Relaxed point defects in NaBiTeS (P4/nmm)

Each is one defect in a periodic cell, named by the atoms that it adds and removes. Nearby atoms may have rearranged, and its site needn't be the most stable one. Unless it was free, the lattice is the bulk crystal's, which may come from another functional.

One Te vacancy (Bi16Na16S16Te15), relaxed in r2SCAN+rVV10:
63
Lattice="8.6327 8.6327 0 0 17.2653 0 17.2653 17.2653 12.4373" pbc="T T T"
Te 3.228 3.228 1.573
Te 3.238 7.553 1.562
Te 7.563 7.563 1.573
Te 3.238 11.871 1.562
Te 7.563 11.861 1.573
Te 3.228 16.195 1.573
Te 7.553 16.185 1.562
Te 7.553 20.503 1.562
Bi 5.395 5.395 2.236
Bi 5.395 14.028 2.236
Bi 9.712 18.344 2.244
Bi 5.392 9.712 2.265
Bi 9.712 9.712 2.296
Bi 9.712 14.031 2.265
Bi 5.398 18.344 2.265
Bi 9.712 22.658 2.265
S 9.712 14.025 4.75
S 14.028 14.028 4.724
S 9.712 18.344 4.727
S 14.031 18.344 4.75
S 9.712 22.663 4.75
S 14.028 22.661 4.724
S 14.025 26.977 4.75
S 9.712 9.712 4.761
Na 7.556 16.188 4.93
Na 11.868 16.188 4.93
Na 7.556 20.5 4.93
Na 11.868 20.5 4.93
Na 7.539 7.539 4.967
Na 7.539 11.884 4.967
Na 11.884 11.884 4.967
Na 11.884 24.804 4.967
Na 14.028 14.028 7.583
Na 14.047 18.344 7.593
Na 18.344 18.344 7.575
Na 18.344 22.641 7.593
Na 14.028 22.661 7.583
Na 14.009 26.977 7.593
Na 18.344 26.977 7.561
Na 18.344 31.313 7.593
S 11.84 11.84 7.817
S 11.87 16.186 7.758
S 16.216 16.216 7.817
S 11.87 20.503 7.758
S 16.216 20.473 7.817
S 11.84 24.848 7.817
S 16.186 24.818 7.758
S 16.186 29.136 7.758
Bi 16.183 24.816 10.24
Bi 20.505 24.816 10.24
Bi 16.183 29.138 10.24
Bi 20.505 29.138 10.24
Bi 16.279 16.279 10.305
Bi 16.279 20.41 10.305
Bi 20.41 20.41 10.305
Bi 20.41 33.544 10.305
Te 22.661 22.661 10.873
Te 18.344 26.977 10.92
Te 22.661 31.293 10.873
Te 18.344 22.669 10.96
Te 22.653 26.977 10.96
Te 18.344 31.285 10.96
Te 22.669 35.61 10.96
